Relaxed structures: amorphous Si89La11 oxynitride with 21% N

A learned potential made each cell by melting and quenching, and DFT then relaxed it at 0 K.

A cell of the glass, with its volume free (La4N14O51Si33), relaxed in r2SCAN+rVV10:
102
Lattice="11.0865 0 0 0 11.0865 0 0 0 11.0865" pbc="T T T"
Si 7.812 7.085 0.224
O 9.296 7.95 0.169
O 6.729 8.245 0.229
O 9.566 4.533 0.473
O 2.949 7.787 0.776
N 8.725 0.781 0.935
Si 7.366 1.653 0.998
O 7.361 3.265 1.013
Si 4.024 3.57 1.139
O 4.642 10.491 1.142
Si 5.078 0.947 1.21
N 3.797 1.937 1.439
O 2.604 4.329 1.408
Si 8.275 4.504 1.464
N 7.356 5.968 1.566
La 2.27 10.94 1.766
O 0.074 10.906 1.992
O 5.09 4.371 2.084
La 6.894 9.62 2.101
O 6.391 1.087 2.256
Si 3.324 7.529 2.346
O 4.871 6.983 2.424
Si 5.893 5.713 2.492
O 8.983 9.261 2.715
O 0.406 4.16 2.839
Si 1.965 4.619 2.844
O 8.879 4.194 2.952
N 2.117 6.377 3.011
Si 10.422 9.879 2.972
O 0.527 8.699 3.07
O 10.376 6.422 3.178
O 3.227 8.916 3.183
Si 10.214 4.834 3.524
Si 0.687 7.186 3.49
O 2.533 0.799 4.011
O 2.502 3.597 4.024
O 6.251 5.455 4.072
O 6.122 9.73 4.381
O 10.386 10.462 4.515
Si 2.233 2.181 4.815
O 7.569 3.443 5.114
O 10.3 4.776 5.168
O 0.717 6.992 5.19
O 8.339 0.844 5.28
La 3.743 10.16 5.276
Si 6.405 4.573 5.404
O 0.705 2.061 5.479
Si 9.344 10.666 5.708
O 5.142 3.722 5.915
Si 6.644 9.418 5.877
Si 8.093 2.242 5.997
O 3.199 2.174 6.104
Si 10.665 6.029 6.112
O 5.907 7.966 6.223
N 8.359 9.364 6.208
O 9.379 6.903 6.433
O 6.833 5.534 6.632
O 3.233 6.443 6.62
Si 1.8 7.208 6.573
N 1.976 8.82 6.74
Si 11.033 1.674 6.841
O 9.592 2.628 6.819
O 5.932 10.49 6.847
N 10.287 0.133 7.039
Si 4.194 3.039 7.059
N 0.724 6.015 7.333
Si 8.868 8.163 7.346
Si 6.309 6.878 7.37
O 3.375 10.86 7.45
O 7.365 2.304 7.468
N 3.46 4.263 8.097
O 7.545 7.626 8.123
Si 2.412 9.729 8.111
O 0.641 2.092 8.195
Si 3.609 5.937 8.166
Si 8.653 2.821 8.328
N 4.684 2.118 8.41
O 5.107 6.543 8.402
N 10.029 8.708 8.473
Si 10.626 10.328 8.479
O 8.898 4.342 8.657
O 1.105 10.495 8.716
Si 0.913 5.652 8.996
La 5.15 10.936 8.974
Si 3.817 3.17 9.409
N 2.404 6.465 9.359
O 8.96 1.89 9.544
N 3.266 9.149 9.46
O 10.588 6.435 9.641
Si 0.85 2.693 9.719
N 0.243 4.264 9.659
O 9.971 10.72 9.911
O 2.423 2.541 10.01
Si 9.589 5.053 10.003
Si 10.379 8.047 10.07
O 8.176 6.004 10.159
Si 2.443 7.972 10.314
O 0.81 8.372 10.548
O 4.494 3.897 10.691
Si 9.732 0.999 10.754
O 0.102 1.762 10.83
O 6.118 1.24 10.985

A cell of the glass, with its volume free (La4N14O53Si34), relaxed in r2SCAN+rVV10:
105
Lattice="11.3004 0 0 0 11.3004 0 0 0 11.3004" pbc="T T T"
O 5.077 2.889 0.003
Si 7.378 8.823 0.14
Si 9.882 10.379 0.193
Si 10.185 2.264 0.501
Si 0.372 4.843 0.465
Si 4.772 7.725 0.535
O 10.525 0.663 0.582
O 4.097 9.212 0.591
Si 4.649 1.53 0.819
O 0.302 3.147 0.758
N 10.229 5.549 0.883
O 11.085 9.542 0.949
N 8.531 9.763 0.897
N 7.317 4.296 0.951
N 6.35 7.827 1.005
O 1.727 5.467 1.068
Si 1.389 9.603 1.133
O 1.735 8.085 1.509
O 5.931 0.941 1.606
O 4.005 6.777 1.617
N 3.283 1.873 1.737
O 9.335 2.544 1.895
Si 2.417 6.681 1.944
O 1.752 10.77 2.168
Si 7.948 3.741 2.356
Si 9.722 6.04 2.386
O 8.815 7.342 2.49
O 8.171 0.196 2.907
Si 6.642 0.941 3.018
Si 8.901 1.612 3.214
N 8.871 4.791 3.309
La 9.458 9.375 3.289
Si 2.939 2.372 3.358
N 7.411 2.466 3.38
La 6.424 6.817 3.353
O 10.925 6.087 3.538
O 2.374 6.457 3.527
O 2.535 3.928 3.634
Si 1.527 10.99 3.778
O 4.806 5.365 3.924
N 1.549 1.454 4.042
O 7.143 9.091 4.042
O 10.149 1.363 4.099
O 0.16 10.255 4.141
N 5.832 0.229 4.273
O 4.29 2.321 4.345
Si 3.258 5.274 4.266
O 2.928 10.393 4.363
Si 10.198 4.948 4.484
O 11.132 3.656 4.708
Si 0.146 2.06 4.834
Si 6.45 10.124 5.039
Si 5.097 1.362 5.347
O 7.286 6.508 5.486
O 5.089 9.489 5.718
Si 3.667 10.321 5.802
O 3.013 5.518 5.856
O 9.776 5.619 5.894
O 9.167 8.296 5.974
N 7.689 10.781 6.125
O 4.058 0.538 6.275
O 6.331 1.872 6.314
Si 8.627 6.721 6.262
O 11.134 1.603 6.351
Si 8.75 9.634 6.849
O 2.604 9.732 6.798
Si 7.275 0.833 7.186
O 10.081 10.368 7.324
Si 2.802 5.885 7.4
Si 10.438 1.797 7.806
O 1.469 5.066 7.812
O 2.635 7.423 7.806
O 8.498 6.604 7.944
N 8.655 1.594 8.014
O 7.834 9.117 8.075
O 10.826 3.353 8.18
Si 2.331 8.978 8.202
O 4.069 5.396 8.323
O 6.254 0.298 8.373
O 6.014 7.208 8.534
Si 7.522 7.709 8.725
Si 11.003 10.394 8.691
O 11.299 0.77 8.781
N 0.865 9.293 8.83
Si 0.849 4.038 8.856
O 3.593 9.545 9.171
Si 4.978 6.249 9.34
O 1.88 2.997 9.483
Si 8.19 2.091 9.641
O 7.143 3.373 9.64
O 9.893 10.287 9.902
Si 6.151 0.017 9.976
O 0.242 4.945 10.117
La 8.955 5.241 10.215
O 5.862 5.294 10.301
O 8.044 7.687 10.269
N 9.475 2.779 10.447
O 4.188 7.161 10.401
O 6.458 9.779 10.38
O 7.374 0.967 10.519
N 4.524 0.359 10.727
Si 3.655 10.135 10.658
La 1.8 1.469 11.019
Si 6.28 3.896 10.989
O 2.056 10.342 11.099

A cell of the glass, with its volume free (La4N14O51Si33), relaxed in r2SCAN+rVV10:
102
Lattice="11.2636 0 0 0 11.2636 0 0 0 11.2636" pbc="T T T"
Si 10.998 7.373 0.089
O 3.244 7.569 0.179
O 5.799 8.109 0.405
O 4.816 5.588 0.514
N 0.811 6.096 0.518
N 1.193 10.867 0.488
Si 2.006 2.962 1.076
O 9.213 1.933 1.159
O 4.835 3.114 1.174
Si 6.461 2.929 1.439
N 0.34 3.436 1.37
O 10.603 8.046 1.457
Si 1.175 0.549 1.743
O 7.11 4.405 1.669
Si 4.24 4.603 1.685
N 2.578 4.422 1.771
Si 0.947 5.034 1.808
O 8.085 8.572 1.75
O 2.383 1.62 1.945
Si 6.5 8.341 1.88
Si 10.369 2.514 2.12
Si 9.5 8.427 2.536
O 6.874 1.937 2.635
O 6.443 6.9 2.579
N 11.153 1.073 2.699
O 5.778 9.533 2.746
Si 6.62 5.357 2.905
O 9.814 9.931 2.918
O 0.295 5.625 3.149
O 9.591 3.409 3.203
N 4.995 4.858 3.175
Si 10.306 11.222 3.688
N 9.609 7.356 3.923
O 3.643 10.58 3.963
O 8.946 0.711 4.121
Si 7.459 1.408 4.088
O 7.683 5.117 4.086
Si 5.32 10.391 4.094
Si 8.784 3.972 4.5
Si 10.788 6.159 4.477
N 6.303 0.356 4.707
Si 4.365 5.231 4.715
O 0.212 10.653 4.67
O 7.115 8.282 4.772
O 7.826 2.739 5.021
N 2.741 5.369 4.965
O 5.143 6.605 5.129
O 2.58 8.26 5.146
Si 8.615 7.876 5.219
N 10.031 4.829 5.34
Si 3.28 9.705 5.356
O 4.917 3.938 5.635
O 0.553 6.783 5.583
N 4.987 9.45 5.597
Si 5.778 7.971 5.665
Si 2.205 6.756 5.756
O 9.213 9.237 5.843
O 0.742 1.518 6.038
La 2.37 3.069 6.143
Si 0.804 11.193 6.094
O 8.411 6.731 6.344
N 2.473 10.73 6.466
Si 10.527 4.483 6.956
La 6.495 0.113 7.179
Si 5.46 3.93 7.195
O 0.897 4.336 7.176
O 6.173 7.654 7.211
O 11.217 10.343 7.183
O 6.71 4.956 7.257
O 2.908 6.798 7.28
Si 9.78 9.605 7.321
Si 7.243 6.451 7.451
O 9.938 3.141 7.56
O 5.824 2.41 7.664
Si 2.881 0.033 8.073
O 9.986 8.202 8.109
N 8.728 10.702 8.05
O 2.63 1.671 8.169
N 4.15 4.385 8.186
O 10.28 5.623 8.165
O 4.474 11.217 8.45
Si 3.567 5.941 8.523
O 7.915 6.653 8.881
Si 9.529 6.865 8.869
O 1.896 10.583 9.17
La 0.118 3.265 9.394
O 4.701 6.809 9.422
Si 9.552 11.197 9.426
O 11.008 0.865 9.56
O 2.333 5.814 9.61
La 4.347 2.352 9.657
O 10.432 9.964 10.12
Si 0.64 10.764 10.204
O 8.437 0.726 10.275
O 9.309 3.343 10.255
O 0.893 8.062 10.391
O 9.772 6.897 10.465
O 2.318 2.77 10.778
Si 1.955 6.869 10.778
Si 8.533 2.184 10.973
Si 4.735 7.048 11.044
O 6.909 2.427 11.227

A cell of the glass, with its volume free (La4N12O50Si31), relaxed in r2SCAN+rVV10:
97
Lattice="11.0325 0 0 0 11.0325 0 0 0 11.0325" pbc="T T T"
O 0.86 4.692 0.004
O 3.063 0.232 0.263
N 7.248 1.828 0.317
Si 8.832 6.022 0.627
Si 4.648 10.942 0.566
Si 8.056 3.214 0.719
N 7.521 4.914 0.696
O 8.505 7.593 0.718
O 1.143 7.222 0.949
Si 5.868 5.365 1.004
N 4.69 9.384 1.178
Si 0.684 5.738 1.256
O 5.042 1.223 1.563
O 10.081 5.58 1.556
La 2.127 9.119 1.55
O 9.253 10.133 1.559
O 5.274 4.016 1.717
N 10.94 1.529 1.829
O 5.837 6.757 1.862
Si 8.725 8.58 2.046
Si 5.598 8.354 2.133
O 8.413 2.901 2.339
Si 10.402 0.014 2.357
Si 4.65 2.657 2.367
O 7.123 9.036 2.362
La 7.177 0.54 2.493
O 1.5 5.077 2.465
O 3.105 2.723 2.577
Si 9.848 2.285 2.825
O 0.662 10.285 2.908
N 9.685 7.999 3.172
O 3.47 10.853 3.38
O 9.326 0.79 3.548
O 4.751 8.396 3.526
La 1.798 1.459 3.783
O 5.488 2.392 3.813
O 10.572 3.257 3.882
Si 1.589 5.517 4.006
O 2.632 6.735 4.119
Si 4.182 9.744 4.285
N 0.046 5.925 4.617
Si 10.227 7.51 4.628
O 2.084 4.195 4.802
O 5.654 10.248 4.915
Si 10.321 4.447 4.978
O 8.753 4.71 5.145
O 0.185 8.611 5.334
N 3.043 9.095 5.327
Si 5.375 2.649 5.469
Si 3.164 7.411 5.518
O 8.936 7.278 5.655
O 4.51 6.702 5.945
O 6.87 2.892 6.045
N 4.451 3.953 6.035
O 4.923 1.247 6.187
O 6.728 5.702 6.178
Si 8.297 5.89 6.168
Si 1.514 9.028 6.218
N 2.233 2.068 6.275
Si 2.71 3.681 6.25
O 10.857 3.762 6.338
Si 5.852 10.947 6.373
O 7.392 0.446 6.592
Si 5.214 5.415 6.603
N 2.023 7.433 6.787
N 1.221 10.368 7.117
Si 7.428 1.967 7.263
Si 1.592 0.956 7.361
O 2.312 4.79 7.391
O 8.83 2.621 7.615
Si 10.395 2.884 7.584
O 5.437 9.986 7.586
O 11.022 1.413 7.656
O 8.955 5.67 7.654
Si 1.929 6.267 7.989
O 5.171 5.562 8.208
O 0.409 6.293 8.548
O 6.555 1.937 8.625
Si 9.863 6.577 8.646
O 9.473 8.084 8.782
La 10.193 10.22 8.82
O 2.236 1.074 8.891
O 10.923 3.673 8.87
Si 4.999 9.623 9.115
O 2.978 6.581 9.211
O 5.284 8.018 9.345
O 3.381 9.724 9.257
O 8.291 0.147 9.438
Si 4.597 6.521 9.378
Si 6.981 0.959 9.913
Si 2.344 10.829 9.865
O 9.594 5.705 10.123
N 5.638 10.881 10.178
Si 10.566 4.236 10.287
O 0.993 10.111 10.38
O 4.985 5.737 10.739
O 9.505 3.299 11.006

A cell of the glass, with its volume free (La4N14O51Si33), relaxed in r2SCAN+rVV10:
102
Lattice="11.0522 0 0 0 11.0522 0 0 0 11.0522" pbc="T T T"
O 9.516 4.671 0.149
O 2.625 7.16 0.115
O 9.843 9.483 0.113
N 6.619 6.548 0.356
N 5.041 1.776 0.702
Si 5.902 5 0.748
Si 10.311 5.945 0.706
O 2.528 3.428 0.969
O 7.167 9.24 1.028
La 2.485 0.692 1.122
N 4.582 8.24 1.077
O 0.67 5.616 1.407
Si 3.57 6.863 1.427
Si 6.217 7.932 1.389
N 4.332 5.356 1.478
O 6.574 3.925 1.794
O 9.478 6.811 1.826
Si 5.762 2.484 2.023
Si 3.37 4.115 2.213
O 0.286 0.781 2.325
O 0.13 3.377 2.467
La 10.494 9.612 2.545
O 1.719 9.588 2.723
Si 0.658 4.836 2.829
O 2.811 7.178 2.815
O 6.701 1.502 2.93
N 4.34 2.964 2.917
O 6.42 7.569 2.944
Si 10.794 2.01 3.202
O 9.194 2.161 3.297
N 2.226 4.642 3.44
Si 9.411 6.584 3.497
Si 2.712 8.628 3.532
O 8.664 10.688 3.503
O 4.159 9.351 3.63
Si 8.043 1.114 3.728
O 10.69 5.618 3.825
O 8.032 5.865 3.949
O 9.607 8.062 4.093
O 4.154 0.829 4.297
Si 6.727 6.796 4.358
Si 4.373 2.405 4.484
O 0.444 1.927 4.697
Si 4.707 10.419 4.737
O 5.36 6 4.796
O 6.256 10.376 4.932
O 5.749 3.066 5.051
Si 2.354 4.411 5.127
O 2.207 8.242 5.051
O 8 1.255 5.373
O 3.172 3.05 5.371
O 7.142 7.682 5.613
La 8.259 9.6 5.709
O 0.921 4.199 5.937
O 2.994 5.629 5.995
O 3.775 10.091 6.045
Si 0.38 2.632 6.158
Si 4.591 6.029 6.24
O 10.592 9.925 6.31
Si 3.038 8.682 6.375
O 9.891 2.671 6.6
Si 8.425 2.051 6.704
Si 5.788 3.242 6.659
N 4.365 7.641 6.855
O 5.016 1.804 6.99
O 7.36 3.218 7.081
O 5.179 4.718 7.076
O 1.338 2.059 7.314
Si 0.392 9.685 7.608
N 1.968 8.97 7.68
O 8.338 0.919 7.891
O 5.719 10.12 7.871
Si 4.973 0.611 8.14
Si 5.215 8.497 8.131
La 0.887 5.837 8.23
N 3.295 0.371 8.511
O 10.232 4.533 8.638
O 6.233 7.35 8.636
O 10.644 8.564 8.57
O 0.669 10.97 8.583
Si 1.722 1.2 8.66
Si 2.781 9.861 9.029
N 6.015 1.493 9.242
O 7.964 5.496 9.289
N 4.106 8.788 9.337
Si 7.7 1.349 9.354
O 3.805 3.05 9.618
Si 9.021 4.294 9.668
O 1.846 4.715 9.719
O 8.416 2.766 9.767
Si 7.239 6.839 9.801
N 8.264 8.237 9.857
Si 9.953 8.291 9.982
N 1.523 1.895 10.169
Si 5.205 2.59 10.312
O 8.029 0.088 10.355
Si 2.363 3.333 10.355
O 5.891 4.106 10.434
O 10.669 6.932 10.491
N 2.33 9.862 10.708
Si 3.453 8.578 10.872
Si 8.149 9.632 10.868

A cell of the glass, with its volume free (La4N14O51Si33), relaxed in r2SCAN+rVV10:
102
Lattice="11.1587 0 0 0 11.1587 0 0 0 11.1587" pbc="T T T"
Si 10.929 5.754 0.202
O 8.517 9.021 0.298
O 9.914 2.457 0.63
O 3.694 9.492 0.74
O 10.049 6.949 0.874
Si 2.465 10.454 1.028
La 2.953 5.159 1.1
O 10.688 10.999 1.116
O 6.384 5.643 1.155
Si 4.724 8.339 1.24
O 11.132 4.627 1.41
Si 9.139 8.12 1.485
Si 4.153 1.589 1.557
O 5.547 0.772 1.844
Si 10.691 3.138 1.851
O 1.431 9.534 1.929
O 2.956 0.506 2.01
O 5.888 9.239 1.97
N 4.071 3.111 2.242
N 3.956 7.273 2.317
O 7.902 7.521 2.364
Si 11.098 10.146 2.449
Si 7.168 6.066 2.459
O 0.9 2.574 2.566
O 9.996 8.962 2.551
Si 5.802 10.64 2.813
O 8.392 5.139 2.898
O 9.729 3.004 3.133
O 7.231 10.727 3.595
O 6.104 6.235 3.668
Si 4.489 6.635 3.813
Si 3.904 3.515 3.859
Si 8.745 3.953 3.938
O 3.653 5.173 3.875
O 4.638 10.546 3.917
N 0.314 10.768 3.913
O 7.35 3.19 4.146
Si 1.095 2.777 4.194
La 2.716 9.613 4.208
O 2.659 2.673 4.496
O 0.648 4.25 4.744
O 9.071 0.813 4.9
La 7.558 8.053 4.981
Si 7.634 0.094 5.112
Si 10.642 0.46 5.07
O 4.969 3.242 5.052
O 9.766 7.398 5.105
O 0.283 1.862 5.23
N 4.398 7.677 5.153
Si 6.444 2.771 5.397
N 9.291 4.439 5.482
O 6.564 1.2 5.648
O 0.968 8.721 5.852
Si 10.911 4.561 6.081
O 7.658 9.98 6.058
O 7.144 6.207 6.171
Si 10.919 7.555 6.153
Si 8.005 4.948 6.548
N 0.554 6.087 6.53
O 10.754 10.961 6.563
O 6.934 3.629 6.731
Si 4.23 8.076 6.766
O 3.625 9.667 6.797
Si 2.111 5.878 7.147
Si 0.309 9.658 7.107
O 2.972 7.178 7.38
O 10.477 8.431 7.507
N 11.156 3.678 7.642
N 2.716 4.429 7.583
N 8.908 5.162 7.921
O 5.384 8.082 7.97
O 1.427 10.08 8.155
Si 3.029 10.22 8.249
Si 1.567 3.464 8.294
O 3.349 0.598 8.664
O 6.452 1.254 8.765
Si 9.897 4.075 8.771
La 5.751 3.359 9.017
O 8.359 10.223 9.048
O 8.998 2.809 9.307
O 8.717 7.602 9.341
O 3.591 9.197 9.347
Si 8.524 6.001 9.367
Si 5.143 8.714 9.51
Si 7.131 0.039 9.569
N 1.821 2.641 9.651
N 6.966 5.465 9.702
O 10.489 0.827 9.869
Si 9.085 9.06 9.914
O 5.998 10.051 9.879
Si 2.661 1.271 10.034
N 9.962 5.199 10.087
O 10.682 9.421 10.115
Si 9.295 1.725 10.487
O 4.588 4.91 10.6
Si 0.065 10.844 10.726
O 7.937 0.881 10.786
Si 5.828 5.976 10.797
N 1.753 11.133 10.8
N 5.266 7.625 10.862
O 1.3 6.099 11.027
O 3.93 1.647 11.052
